Relaxed structures from a DFT study of O at the Σ9 (221)[1-10] symmetric tilt grain boundary in fcc Rh

They can include metastable forms and reference structures, such as a clean host or a free molecule. Learned potentials proposed many of the starting structures, and made any amorphous part.

A periodic cell (ORh151), relaxed in r2SCAN with the first 24 atoms held:
152
Lattice="5.3749 8.0623 0 -5.3749 8.0623 0 0 0 24.6096" pbc="T T T"
Rh 0.672 2.05 0.546
Rh -2.016 10.112 0.546
Rh 0.672 10.112 0.546
Rh 3.359 10.112 0.546
Rh -0.672 4.211 1.101
Rh 2.016 4.21 1.101
Rh -0.672 12.273 1.101
Rh 2.016 12.273 1.101
Rh -2.016 6.545 1.684
Rh 0.672 6.545 1.684
Rh 3.359 6.545 1.684
Rh 0.672 14.607 1.684
Rh -0.672 2.514 22.925
Rh -3.359 10.576 22.925
Rh -0.672 10.576 22.925
Rh 2.016 10.576 22.925
Rh -4.703 8.241 23.508
Rh -2.016 8.241 23.508
Rh 0.672 8.241 23.508
Rh 3.359 8.241 23.508
Rh -3.359 6.081 24.064
Rh -0.672 6.081 24.064
Rh 2.016 6.081 24.064
Rh -0.672 14.143 24.064
Rh -3.359 8.738 2.377
Rh -0.675 8.738 2.376
Rh 2.014 8.736 2.369
Rh 4.702 8.736 2.369
Rh 0.672 2.93 3.017
Rh -2.016 10.996 3.015
Rh 0.671 10.993 3.017
Rh 3.359 10.993 3.016
Rh -3.359 5.179 3.619
Rh -0.672 5.179 3.619
Rh 2.015 5.177 3.616
Rh -0.673 13.24 3.616
Rh 3.358 7.405 4.249
Rh -4.707 7.403 4.253
Rh -2.017 7.412 4.269
Rh 0.672 7.403 4.253
Rh -0.672 1.586 4.91
Rh 2.014 9.648 4.909
Rh -3.36 9.653 4.912
Rh -0.672 9.654 4.912
Rh -2.015 3.844 5.531
Rh 0.671 3.844 5.534
Rh -2.015 11.907 5.532
Rh 0.674 11.907 5.535
Rh -3.356 6.07 6.16
Rh -0.675 6.069 6.161
Rh 2.01 6.068 6.159
Rh -0.667 14.13 6.159
Rh -4.699 8.296 6.795
Rh -2.016 8.3 6.806
Rh 0.664 8.296 6.794
Rh 3.358 8.295 6.787
Rh -0.668 2.484 7.417
Rh 2.012 10.547 7.418
Rh -3.356 10.558 7.429
Rh -0.674 10.557 7.431
Rh -2.015 12.81 8.047
Rh -2.014 4.734 8.069
Rh 0.68 4.724 8.086
Rh 0.666 12.789 8.085
Rh -3.352 6.969 8.718
Rh -0.679 6.969 8.718
Rh 2.006 6.973 8.687
Rh -0.663 15.035 8.688
Rh 0.688 1.135 9.327
Rh -2.017 9.187 9.326
Rh 0.655 9.197 9.327
Rh 3.359 9.201 9.305
Rh -0.673 3.404 9.945
Rh 2.015 11.467 9.946
Rh 2.01 3.407 10.03
Rh -0.666 11.473 10.027
Rh -2.016 5.605 10.617
Rh 0.664 5.619 10.616
Rh 3.357 5.671 10.56
Rh 0.678 13.683 10.616
Rh 2.017 7.903 11.232
Rh 4.7 7.903 11.231
Rh -3.336 7.985 11.296
Rh -0.697 7.983 11.294
O -2.011 11.081 11.46
Rh 0.623 1.998 11.765
Rh 0.717 10.061 11.764
Rh 3.357 10.076 11.76
Rh -3.363 5.99 12.84
Rh -0.675 5.99 12.84
Rh 2.024 5.966 12.836
Rh -0.687 14.029 12.837
Rh -2.017 11.781 13.308
Rh -2.018 3.843 13.425
Rh 0.663 3.827 13.418
Rh 0.677 11.889 13.417
Rh -3.345 9.514 13.903
Rh -0.695 9.512 13.901
Rh -0.678 1.475 13.984
Rh 2.013 9.537 13.983
Rh -4.714 7.358 14.659
Rh -2.018 7.37 14.652
Rh 0.678 7.359 14.658
Rh 3.357 7.353 14.662
Rh -3.361 5.122 15.316
Rh -0.672 5.122 15.316
Rh 2.03 5.102 15.298
Rh -0.687 13.165 15.299
Rh -2.017 10.905 15.846
Rh 0.676 2.859 15.897
Rh 0.663 10.921 15.896
Rh 3.357 10.93 15.91
Rh -3.365 8.705 16.532
Rh -0.669 8.705 16.533
Rh 2.014 8.706 16.543
Rh 4.702 8.706 16.543
Rh -2.016 6.474 17.197
Rh 0.675 6.467 17.197
Rh 3.358 6.464 17.199
Rh 0.667 14.529 17.198
Rh -0.671 4.21 17.812
Rh 2.017 4.201 17.802
Rh -0.68 12.264 17.802
Rh 2.009 12.272 17.811
Rh 0.672 1.995 18.448
Rh -2.018 10.055 18.442
Rh 0.669 10.056 18.448
Rh 3.357 10.057 18.452
Rh -3.362 7.84 19.076
Rh -0.671 7.84 19.076
Rh 2.018 7.84 19.087
Rh 4.7 7.84 19.087
Rh -2.018 5.58 19.693
Rh 0.673 5.579 19.694
Rh 3.357 5.578 19.696
Rh 0.666 13.642 19.694
Rh -0.674 3.345 20.359
Rh 2.014 3.344 20.355
Rh -0.675 11.406 20.356
Rh 2.012 11.407 20.359
Rh 0.671 1.123 20.995
Rh -2.017 9.184 20.988
Rh 0.67 9.185 20.995
Rh 3.358 9.186 20.995
Rh -3.361 6.94 21.587
Rh -0.673 6.94 21.586
Rh 2.013 6.94 21.593
Rh -0.673 15.002 21.593
Rh -2.017 4.695 22.238
Rh 0.671 4.694 22.24
Rh -2.017 12.755 22.24
Rh 0.67 12.756 22.24

A slab (ORh152, net moment 3.5 μB), relaxed in r2SCAN with the first 24 atoms held:
153
Lattice="5.3749 8.0623 0 -5.3749 8.0623 0 0 0 36.47" pbc="T T F"
Rh -0.674 2.498 16.539
Rh -3.361 10.56 16.539
Rh -0.673 10.56 16.539
Rh 2.014 10.56 16.539
Rh -4.705 8.234 17.149
Rh -2.017 8.234 17.149
Rh 0.67 8.234 17.149
Rh 3.358 8.234 17.149
Rh -3.361 6.07 17.683
Rh -0.674 6.07 17.683
Rh 2.014 6.069 17.683
Rh -0.673 14.132 17.683
Rh 0.67 2.067 18.78
Rh -2.017 10.13 18.78
Rh 0.67 10.13 18.78
Rh 3.358 10.13 18.78
Rh -0.674 4.225 19.342
Rh 2.014 4.225 19.342
Rh -0.673 12.287 19.342
Rh 2.014 12.287 19.342
Rh -2.017 6.571 19.915
Rh 0.67 6.571 19.915
Rh 3.358 6.571 19.915
Rh 0.67 14.633 19.915
O 0.668 6.254 5.236
Rh -0.738 5.984 6.43
Rh 2.073 5.985 6.43
Rh -3.368 5.968 6.504
Rh -0.671 14.033 6.504
Rh -2.025 3.788 7.069
Rh 0.666 3.758 7.092
Rh -2.018 11.851 7.067
Rh 0.664 11.853 7.082
Rh -0.684 1.586 7.681
Rh -3.358 9.649 7.682
Rh -0.673 9.652 7.694
Rh 2.007 9.652 7.693
Rh -4.706 7.41 8.233
Rh -2.007 7.415 8.222
Rh 3.342 7.415 8.221
Rh 0.667 7.418 8.284
Rh -0.669 5.15 8.929
Rh 2.009 5.149 8.929
Rh -3.358 5.151 8.937
Rh -0.678 13.215 8.937
Rh 0.67 2.886 9.571
Rh -2.02 10.949 9.568
Rh 0.67 10.944 9.573
Rh 3.361 10.948 9.569
Rh -3.364 8.696 10.162
Rh -0.68 8.699 10.172
Rh 2.018 8.699 10.172
Rh 4.703 8.696 10.162
Rh -2.02 6.473 10.819
Rh 0.669 6.467 10.83
Rh 3.357 6.473 10.818
Rh 0.669 14.536 10.819
Rh -0.678 4.228 11.441
Rh 2.014 4.227 11.441
Rh -0.676 12.293 11.431
Rh 2.012 12.293 11.431
Rh 0.668 2.002 12.078
Rh -2.017 10.067 12.08
Rh 0.668 10.068 12.083
Rh 3.353 10.066 12.081
Rh -3.362 7.853 12.702
Rh -0.674 7.852 12.706
Rh 2.013 7.852 12.706
Rh 4.701 7.853 12.703
Rh -2.019 5.596 13.33
Rh 0.669 5.597 13.336
Rh 3.357 5.596 13.33
Rh 0.669 13.658 13.33
Rh -0.675 3.348 13.986
Rh 2.011 3.348 13.985
Rh -0.675 11.41 13.988
Rh 2.012 11.409 13.988
Rh 0.669 1.122 14.621
Rh -2.019 9.185 14.62
Rh 0.669 9.185 14.622
Rh 3.357 9.184 14.621
Rh -3.363 6.948 15.224
Rh -0.676 6.948 15.225
Rh 2.013 6.948 15.225
Rh -0.675 15.01 15.223
Rh -2.019 4.691 15.86
Rh 0.669 4.691 15.864
Rh -2.018 12.753 15.86
Rh 0.669 12.753 15.861
Rh -3.362 8.755 20.608
Rh -0.675 8.755 20.608
Rh 2.012 8.755 20.608
Rh 4.7 8.755 20.608
Rh 0.669 2.945 21.251
Rh -2.019 11.007 21.251
Rh 0.669 11.007 21.252
Rh 3.356 11.007 21.251
Rh -3.362 5.189 21.848
Rh -0.675 5.189 21.848
Rh 2.013 5.189 21.848
Rh -0.675 13.251 21.848
Rh -4.706 7.411 22.48
Rh -2.019 7.412 22.48
Rh 0.669 7.412 22.48
Rh 3.356 7.412 22.48
Rh -0.674 1.594 23.142
Rh -3.361 9.656 23.142
Rh -0.674 9.656 23.142
Rh 2.014 9.656 23.142
Rh -2.017 3.856 23.766
Rh 0.67 3.856 23.765
Rh -2.017 11.918 23.766
Rh 0.67 11.918 23.765
Rh -3.362 6.071 24.388
Rh -0.674 6.071 24.388
Rh 2.013 6.071 24.388
Rh -0.674 14.134 24.388
Rh -4.706 8.294 25.041
Rh -2.019 8.294 25.04
Rh 0.669 8.294 25.041
Rh 3.356 8.294 25.04
Rh -0.673 2.476 25.647
Rh -3.361 10.538 25.647
Rh -0.673 10.539 25.647
Rh 2.014 10.538 25.647
Rh -2.016 4.702 26.304
Rh 0.671 4.702 26.304
Rh -2.016 12.764 26.304
Rh 0.671 12.764 26.304
Rh -3.36 6.945 26.903
Rh -0.672 6.945 26.903
Rh 2.015 6.945 26.903
Rh -0.672 15.008 26.903
Rh 0.671 1.152 27.537
Rh -2.017 9.214 27.537
Rh 0.671 9.214 27.537
Rh 3.359 9.214 27.537
Rh -0.675 3.414 28.233
Rh 2.013 3.414 28.233
Rh -0.675 11.476 28.233
Rh 2.013 11.476 28.233
Rh -2.02 5.649 28.789
Rh 0.667 5.649 28.789
Rh 3.354 5.649 28.789
Rh 0.667 13.711 28.789
Rh -3.364 7.855 29.395
Rh -0.677 7.855 29.395
Rh 2.011 7.855 29.395
Rh 4.698 7.855 29.395
Rh 0.667 1.974 29.97
Rh -2.021 10.037 29.97
Rh 0.667 10.037 29.97
Rh 3.355 10.037 29.97

A slab (ORh152, net moment 3.8 μB), relaxed in r2SCAN with the first 24 atoms held:
153
Lattice="5.3749 8.0623 0 -5.3749 8.0623 0 0 0 36.47" pbc="T T F"
Rh -0.674 2.498 16.539
Rh -3.361 10.56 16.539
Rh -0.673 10.56 16.539
Rh 2.014 10.56 16.539
Rh -4.705 8.234 17.149
Rh -2.017 8.234 17.149
Rh 0.67 8.234 17.149
Rh 3.358 8.234 17.149
Rh -3.361 6.07 17.683
Rh -0.674 6.07 17.683
Rh 2.014 6.069 17.683
Rh -0.673 14.132 17.683
Rh 0.67 2.067 18.78
Rh -2.017 10.13 18.78
Rh 0.67 10.13 18.78
Rh 3.358 10.13 18.78
Rh -0.674 4.225 19.342
Rh 2.014 4.225 19.342
Rh -0.673 12.287 19.342
Rh 2.014 12.287 19.342
Rh -2.017 6.571 19.915
Rh 0.67 6.571 19.915
Rh 3.358 6.571 19.915
Rh 0.67 14.633 19.915
O 0.67 4.981 5.403
Rh -3.358 5.969 6.511
Rh -0.703 5.955 6.457
Rh 2.042 5.95 6.454
Rh -0.678 14.032 6.511
Rh 0.669 3.75 6.982
Rh -2.075 3.762 7.09
Rh -1.961 11.824 7.09
Rh 0.669 11.847 7.081
Rh -0.678 1.595 7.679
Rh -0.671 9.629 7.688
Rh 2.01 9.629 7.688
Rh -3.358 9.657 7.678
Rh -4.704 7.414 8.247
Rh -2.008 7.408 8.219
Rh 3.349 7.408 8.217
Rh 0.67 7.406 8.272
Rh -0.677 5.15 8.942
Rh -3.359 5.154 8.939
Rh 2.021 5.15 8.942
Rh -0.67 13.216 8.938
Rh 0.674 2.902 9.521
Rh -2.01 10.941 9.571
Rh 0.673 10.939 9.576
Rh 3.358 10.941 9.571
Rh -3.371 8.719 10.178
Rh -0.676 8.694 10.164
Rh 2.021 8.693 10.164
Rh 4.716 8.72 10.178
Rh -2.02 6.477 10.815
Rh 0.672 6.467 10.822
Rh 3.364 6.476 10.814
Rh 0.672 14.544 10.822
Rh -0.673 4.224 11.426
Rh 2.014 4.223 11.425
Rh -0.672 12.294 11.432
Rh 2.014 12.293 11.431
Rh 0.671 2.003 12.097
Rh -2.015 10.069 12.083
Rh 0.671 10.067 12.083
Rh 3.356 10.068 12.083
Rh 2.015 7.85 12.702
Rh -3.356 7.851 12.705
Rh -0.671 7.85 12.702
Rh 4.699 7.851 12.704
Rh -2.016 5.593 13.328
Rh 0.671 5.591 13.328
Rh 3.358 5.593 13.328
Rh 0.671 13.657 13.33
Rh -0.673 3.348 13.986
Rh 2.013 3.348 13.985
Rh -0.674 11.41 13.99
Rh 2.014 11.409 13.99
Rh 0.67 1.122 14.627
Rh -2.017 9.184 14.623
Rh 0.67 9.183 14.62
Rh 3.356 9.183 14.622
Rh -3.361 6.945 15.223
Rh -0.674 6.945 15.223
Rh 2.013 6.946 15.223
Rh -0.675 15.007 15.222
Rh -2.019 4.69 15.862
Rh 0.669 4.69 15.861
Rh -2.018 12.752 15.862
Rh 0.669 12.752 15.863
Rh -3.363 8.753 20.607
Rh -0.675 8.753 20.608
Rh 2.012 8.753 20.608
Rh 4.699 8.753 20.608
Rh 0.668 2.943 21.251
Rh -2.019 11.005 21.251
Rh 0.668 11.005 21.251
Rh 3.355 11.005 21.251
Rh -3.363 5.186 21.848
Rh -0.675 5.186 21.848
Rh 2.012 5.186 21.848
Rh -0.675 13.248 21.848
Rh -4.707 7.408 22.479
Rh -2.02 7.408 22.479
Rh 0.668 7.408 22.48
Rh 3.355 7.408 22.479
Rh -0.675 1.59 23.141
Rh -3.363 9.652 23.141
Rh -0.675 9.652 23.141
Rh 2.012 9.652 23.141
Rh -2.018 3.851 23.765
Rh 0.669 3.852 23.765
Rh -2.019 11.914 23.765
Rh 0.669 11.914 23.765
Rh -3.363 6.067 24.387
Rh -0.676 6.066 24.387
Rh 2.011 6.066 24.387
Rh -0.676 14.129 24.387
Rh -4.708 8.289 25.04
Rh -2.02 8.289 25.04
Rh 0.667 8.289 25.04
Rh 3.355 8.289 25.04
Rh -0.675 2.471 25.647
Rh -3.363 10.533 25.647
Rh -0.675 10.533 25.647
Rh 2.012 10.533 25.647
Rh -2.018 4.696 26.303
Rh 0.669 4.696 26.303
Rh -2.018 12.758 26.303
Rh 0.669 12.758 26.303
Rh -3.362 6.939 26.902
Rh -0.674 6.939 26.902
Rh 2.013 6.939 26.902
Rh -0.674 15.002 26.902
Rh 0.669 1.146 27.536
Rh -2.019 9.208 27.536
Rh 0.669 9.208 27.536
Rh 3.356 9.208 27.536
Rh -0.677 3.407 28.232
Rh 2.01 3.407 28.232
Rh -0.677 11.47 28.232
Rh 2.01 11.47 28.232
Rh -2.023 5.642 28.788
Rh 0.664 5.642 28.788
Rh 3.352 5.642 28.788
Rh 0.664 13.704 28.788
Rh -3.367 7.848 29.395
Rh -0.679 7.848 29.395
Rh 2.008 7.848 29.395
Rh 4.695 7.848 29.395
Rh 0.664 1.967 29.969
Rh -2.023 10.03 29.969
Rh 0.664 10.03 29.969
Rh 3.352 10.03 29.969

A slab (ORh152, net moment 8.2 μB), relaxed in r2SCAN with the first 24 atoms held:
153
Lattice="5.3749 8.0623 0 -5.3749 8.0623 0 0 0 36.47" pbc="T T F"
Rh -0.674 2.498 16.539
Rh -3.361 10.56 16.539
Rh -0.673 10.56 16.539
Rh 2.014 10.56 16.539
Rh -4.705 8.234 17.149
Rh -2.017 8.234 17.149
Rh 0.67 8.234 17.149
Rh 3.358 8.234 17.149
Rh -3.361 6.07 17.683
Rh -0.674 6.07 17.683
Rh 2.014 6.069 17.683
Rh -0.673 14.132 17.683
Rh 0.67 2.067 18.78
Rh -2.017 10.13 18.78
Rh 0.67 10.13 18.78
Rh 3.358 10.13 18.78
Rh -0.674 4.225 19.342
Rh 2.014 4.225 19.342
Rh -0.673 12.287 19.342
Rh 2.014 12.287 19.342
Rh -2.017 6.571 19.915
Rh 0.67 6.571 19.915
Rh 3.358 6.571 19.915
Rh 0.67 14.633 19.915
O 0.666 1.986 6.253
Rh -3.371 5.986 6.503
Rh -0.676 5.98 6.494
Rh 2.01 5.98 6.495
Rh -0.669 14.048 6.503
Rh 0.668 3.813 6.967
Rh -2.058 3.818 7.074
Rh -1.984 11.88 7.075
Rh 0.667 11.856 7.076
Rh -0.713 1.541 7.602
Rh -3.329 9.603 7.6
Rh -0.675 9.644 7.681
Rh 2.01 9.642 7.68
Rh -2.012 7.412 8.237
Rh 0.668 7.408 8.245
Rh 3.351 7.413 8.237
Rh -4.706 7.376 8.274
Rh -3.354 5.146 8.946
Rh -0.666 5.142 8.929
Rh 2.008 5.143 8.93
Rh -0.679 13.209 8.946
Rh 0.67 2.892 9.594
Rh -2.026 10.942 9.557
Rh 0.671 10.944 9.567
Rh 3.368 10.941 9.557
Rh -3.367 8.707 10.155
Rh -0.677 8.704 10.171
Rh 2.017 8.704 10.17
Rh 4.708 8.706 10.156
Rh -2.019 6.479 10.825
Rh 0.67 6.476 10.822
Rh 3.359 6.479 10.825
Rh 0.67 14.533 10.832
Rh -0.679 4.234 11.428
Rh 2.017 4.234 11.428
Rh -0.672 12.291 11.438
Rh 2.01 12.291 11.438
Rh 0.67 2.001 12.082
Rh -2.018 10.069 12.078
Rh 0.669 10.069 12.082
Rh 3.356 10.069 12.078
Rh 4.698 7.85 12.705
Rh -3.358 7.85 12.706
Rh -0.673 7.854 12.704
Rh 2.014 7.854 12.704
Rh -2.015 5.592 13.329
Rh 0.67 5.595 13.33
Rh 3.354 5.592 13.33
Rh 0.67 13.651 13.331
Rh -0.674 3.347 13.988
Rh 2.011 3.347 13.988
Rh -0.677 11.409 13.991
Rh 2.013 11.409 13.991
Rh 0.669 1.122 14.616
Rh -2.019 9.185 14.62
Rh 0.669 9.185 14.622
Rh 3.357 9.185 14.62
Rh -3.363 6.947 15.222
Rh -0.675 6.948 15.223
Rh 2.013 6.948 15.224
Rh -0.674 15.009 15.222
Rh -2.018 4.691 15.861
Rh 0.669 4.691 15.862
Rh -2.019 12.753 15.861
Rh 0.669 12.752 15.863
Rh -3.362 8.754 20.608
Rh -0.675 8.754 20.608
Rh 2.013 8.754 20.608
Rh 4.7 8.754 20.608
Rh 0.668 2.944 21.251
Rh -2.019 11.006 21.251
Rh 0.669 11.006 21.251
Rh 3.356 11.006 21.251
Rh -3.362 5.188 21.848
Rh -0.675 5.188 21.848
Rh 2.013 5.188 21.848
Rh -0.674 13.251 21.848
Rh -4.706 7.41 22.48
Rh -2.019 7.41 22.48
Rh 0.669 7.41 22.48
Rh 3.356 7.41 22.48
Rh -0.674 1.592 23.141
Rh -3.361 9.655 23.141
Rh -0.674 9.655 23.142
Rh 2.014 9.655 23.142
Rh -2.017 3.854 23.765
Rh 0.67 3.854 23.765
Rh -2.017 11.917 23.765
Rh 0.67 11.916 23.765
Rh -3.362 6.069 24.387
Rh -0.675 6.07 24.387
Rh 2.013 6.069 24.387
Rh -0.674 14.132 24.387
Rh -4.706 8.292 25.04
Rh -2.019 8.292 25.04
Rh 0.669 8.292 25.04
Rh 3.356 8.292 25.04
Rh -0.673 2.474 25.647
Rh -3.361 10.536 25.647
Rh -0.673 10.536 25.647
Rh 2.014 10.536 25.647
Rh -2.016 4.699 26.303
Rh 0.671 4.699 26.303
Rh -2.017 12.762 26.303
Rh 0.671 12.762 26.303
Rh -3.36 6.943 26.902
Rh -0.672 6.943 26.902
Rh 2.015 6.943 26.902
Rh -0.672 15.005 26.902
Rh 0.671 1.149 27.536
Rh -2.017 9.212 27.536
Rh 0.671 9.212 27.536
Rh 3.358 9.212 27.536
Rh -0.675 3.411 28.233
Rh 2.013 3.411 28.233
Rh -0.675 11.474 28.233
Rh 2.012 11.474 28.233
Rh -2.021 5.646 28.789
Rh 0.667 5.646 28.789
Rh 3.354 5.646 28.789
Rh 0.667 13.708 28.789
Rh -3.364 7.852 29.395
Rh -0.677 7.852 29.395
Rh 2.01 7.852 29.395
Rh 4.698 7.852 29.395
Rh 0.667 1.971 29.969
Rh -2.021 10.034 29.969
Rh 0.667 10.034 29.969
Rh 3.354 10.034 29.969
